Relaxed structures: R32 Ni3S2(10-11) on Fm-3m Cu(111)

5 cells of Ni3S2(10-11) on 15 of Cu(111), with [2-1-1-3] along [3-41]; the film is strained by +2.9% and −0.5% in the plane and −1.0% along its normal. The learned potential PET-MAD placed the film on the substrate, for up to three pairs of terminations. DFT then relaxed up to 6 Å on each side of the interface, with the rest of the substrate held and the rest of the film rigid, and the same atoms of each slab alone.

The interface (90 Cu, 45 Ni and 30 S atoms), relaxed in r2SCAN+rVV10:
165
Lattice="-2.5239 8.7432 0 -8.8338 -2.1858 0 0 0 35.84" pbc="T T F"
Cu -7.571 -1.462 6.825
Cu -8.833 0.724 6.825
Cu -6.309 0.724 6.825
Cu -3.785 0.724 6.825
Cu -1.261 0.724 6.825
Cu -10.095 2.909 6.825
Cu -7.571 2.909 6.825
Cu -5.047 2.909 6.825
Cu -2.523 2.909 6.825
Cu -8.833 5.095 6.825
Cu -6.309 5.095 6.825
Cu -3.785 5.095 6.825
Cu -7.571 7.281 6.825
Cu -5.047 7.281 6.825
Cu -2.523 7.281 6.825
Cu -8.834 -0.734 8.852
Cu -6.31 -0.734 8.852
Cu -3.786 -0.734 8.852
Cu -7.572 1.452 8.852
Cu -5.048 1.452 8.852
Cu -2.524 1.452 8.852
Cu -8.834 3.638 8.852
Cu -6.31 3.638 8.852
Cu -3.786 3.638 8.852
Cu -1.262 3.638 8.852
Cu -10.096 5.823 8.852
Cu -7.572 5.824 8.852
Cu -5.048 5.824 8.852
Cu -2.524 5.824 8.852
Cu -3.786 8.009 8.852
Cu -8.829 -2.184 10.885
Cu -7.567 0.002 10.885
Cu -5.043 0.002 10.885
Cu -2.519 0.002 10.885
Cu -8.829 2.188 10.885
Cu -6.305 2.188 10.885
Cu -3.781 2.188 10.885
Cu -1.257 2.188 10.885
Cu -10.091 4.374 10.885
Cu -7.567 4.374 10.885
Cu -5.043 4.374 10.885
Cu -2.519 4.374 10.885
Cu -8.829 6.559 10.885
Cu -6.305 6.559 10.885
Cu -3.781 6.559 10.885
Cu -7.562 -1.46 12.941
Cu -8.829 0.722 12.945
Cu -6.299 0.728 12.923
Cu -3.768 0.732 12.932
Cu -1.252 0.716 12.932
Cu -10.09 2.904 12.94
Cu -7.559 2.92 12.923
Cu -5.035 2.912 12.936
Cu -8.829 5.098 12.932
Cu -6.296 5.105 12.93
Cu -3.77 5.095 12.922
Cu -7.553 7.287 12.925
Cu -5.026 7.282 12.948
Cu -2.504 2.908 12.957
Cu -2.51 7.284 12.962
Cu -7.565 1.479 14.95
Cu -8.85 -0.761 14.99
Cu -6.266 -0.745 14.955
Cu -3.753 -0.718 14.975
Cu -5.047 1.446 14.973
Cu -2.489 1.438 15
Cu -8.825 3.616 14.964
Cu -6.29 3.65 14.972
Cu -3.766 3.641 14.975
Cu -7.583 5.832 14.963
Cu -5.015 5.813 14.978
Cu -2.524 5.809 14.996
Cu -10.071 5.852 15.019
Cu -3.76 8.011 15.037
Cu -1.234 3.643 15.05
Cu -7.541 0.001 16.845
Cu -3.778 2.164 16.941
Cu -10.082 4.337 16.924
Cu -6.306 6.53 16.924
Cu -5.002 -0.011 17.03
Cu -6.313 2.178 17.006
Cu -7.578 4.392 16.956
Cu -5.07 4.351 17.024
Cu -2.539 0.008 17.093
Cu -1.253 2.153 17.096
Cu -2.529 4.386 17.106
Cu -3.785 6.528 17.072
Cu -8.781 2.174 17.174
Cu -11.317 6.556 17.206
Cu -8.833 6.584 17.165
Ni -7.773 -0.463 19.107
S -9.539 0.957 19.149
Ni -2.899 2.778 19.089
Ni -6.909 3.488 19.081
S -8.757 4.869 19.063
Ni -2.185 6.665 19.087
Ni -6.236 7.595 19.061
S -4.019 7.951 19.106
S -5.61 0.097 19.205
S -4.757 3.996 19.22
Ni -1.184 1.173 20.049
Ni -9.226 2.944 20.017
Ni -4.455 6.017 20.04
Ni -8.481 6.84 20.03
Ni -5.178 2.054 20.117
S -6.432 6.48 21.033
S -7.95 -1.434 21.09
Ni -8.561 0.767 21.146
S -3.143 1.656 21.07
S -7.194 2.528 21.072
Ni -7.791 4.709 21.116
S -2.369 5.614 21.06
Ni -4.532 -0.094 21.158
Ni -3.734 3.869 21.174
Ni -3.016 7.777 21.15
Ni -7.714 -0.486 23.077
S -5.529 0.038 23.118
S -9.561 0.912 23.111
Ni -2.913 2.573 23.081
Ni -6.957 3.456 23.073
S -4.767 3.975 23.118
S -8.795 4.848 23.1
Ni -2.155 6.515 23.076
Ni -6.202 7.377 23.072
S -4.018 7.905 23.114
Ni -1.126 1.134 24.086
Ni -5.165 2.008 24.086
Ni -9.203 2.882 24.086
Ni -4.407 5.942 24.086
Ni -8.446 6.817 24.086
S -7.918 -1.476 25.041
S -3.123 1.584 25.041
S -7.161 2.458 25.041
S -2.365 5.519 25.041
S -6.404 6.393 25.041
Ni -4.501 -0.153 25.105
Ni -8.539 0.721 25.105
Ni -3.743 3.781 25.105
Ni -7.782 4.656 25.105
Ni -2.986 7.716 25.105
Ni -7.66 -0.559 27.011
Ni -2.865 2.501 27.011
Ni -6.903 3.376 27.011
Ni -2.107 6.436 27.011
Ni -6.146 7.31 27.011
S -5.478 0.024 27.082
S -9.517 0.898 27.082
S -4.721 3.958 27.082
S -8.759 4.832 27.082
S -3.964 7.892 27.082
Ni -1.08 1.15 28.098
Ni -5.118 2.024 28.098
Ni -9.157 2.899 28.098
Ni -4.361 5.959 28.098
Ni -8.399 6.833 28.098
Ni -4.311 -0.125 28.939
Ni -8.349 0.749 28.939
Ni -3.553 3.81 28.939
Ni -7.592 4.684 28.939
Ni -2.796 7.744 28.939
S -7.897 -1.395 29.065
S -3.102 1.666 29.065
S -7.14 2.54 29.065
S -2.345 5.6 29.065
S -6.383 6.474 29.065

The strained slab of R32 Ni3S2(10-11) alone (45 Ni and 30 S atoms), relaxed in r2SCAN+rVV10:
75
Lattice="-2.5239 8.7432 0 -8.8338 -2.1858 0 0 0 23.04" pbc="T T F"
S -5.453 0.021 6.525
S -9.491 0.895 6.524
S -4.696 3.955 6.524
S -8.734 4.83 6.524
S -3.939 7.89 6.524
Ni -7.63 -0.339 6.658
Ni -2.834 2.722 6.658
Ni -6.872 3.596 6.658
Ni -2.077 6.656 6.658
Ni -6.115 7.53 6.658
Ni -1.116 1.152 7.513
Ni -5.154 2.026 7.513
Ni -9.192 2.9 7.513
Ni -4.397 5.96 7.513
Ni -8.435 6.835 7.513
S -7.931 -1.436 8.519
S -3.136 1.624 8.519
S -7.174 2.499 8.519
S -2.379 5.559 8.519
S -6.417 6.433 8.519
Ni -4.533 -0.098 8.602
Ni -8.572 0.777 8.601
Ni -3.776 3.837 8.602
Ni -7.814 4.711 8.601
Ni -3.019 7.771 8.602
Ni -7.712 -0.494 10.518
Ni -2.917 2.566 10.518
Ni -6.955 3.441 10.518
Ni -2.159 6.501 10.518
Ni -6.198 7.375 10.518
S -5.524 0.029 10.558
S -9.562 0.903 10.558
S -4.767 3.963 10.558
S -8.805 4.838 10.558
S -4.01 7.898 10.558
Ni -1.125 1.124 11.53
Ni -5.163 1.998 11.53
Ni -9.201 2.873 11.53
Ni -4.406 5.933 11.53
Ni -8.444 6.807 11.53
S -7.916 -1.486 12.485
Ni -4.499 -0.163 12.549
Ni -8.537 0.712 12.549
S -3.121 1.574 12.485
S -7.159 2.449 12.485
Ni -3.742 3.772 12.549
Ni -7.78 4.646 12.549
S -2.364 5.509 12.485
S -6.402 6.383 12.485
Ni -2.984 7.706 12.549
Ni -7.658 -0.569 14.455
S -5.477 0.014 14.526
S -9.515 0.888 14.526
Ni -2.863 2.491 14.455
Ni -6.901 3.366 14.455
S -4.719 3.948 14.526
S -8.758 4.823 14.526
Ni -2.106 6.426 14.455
Ni -6.144 7.3 14.455
S -3.962 7.883 14.526
Ni -1.078 1.14 15.542
Ni -5.117 2.015 15.542
Ni -9.155 2.889 15.542
Ni -4.359 5.949 15.542
Ni -8.398 6.823 15.542
Ni -4.309 -0.135 16.383
Ni -8.347 0.74 16.383
Ni -3.552 3.8 16.383
Ni -7.59 4.674 16.383
Ni -2.794 7.734 16.383
S -7.896 -1.404 16.509
S -3.1 1.656 16.509
S -7.138 2.53 16.509
S -2.343 5.59 16.509
S -6.381 6.465 16.509
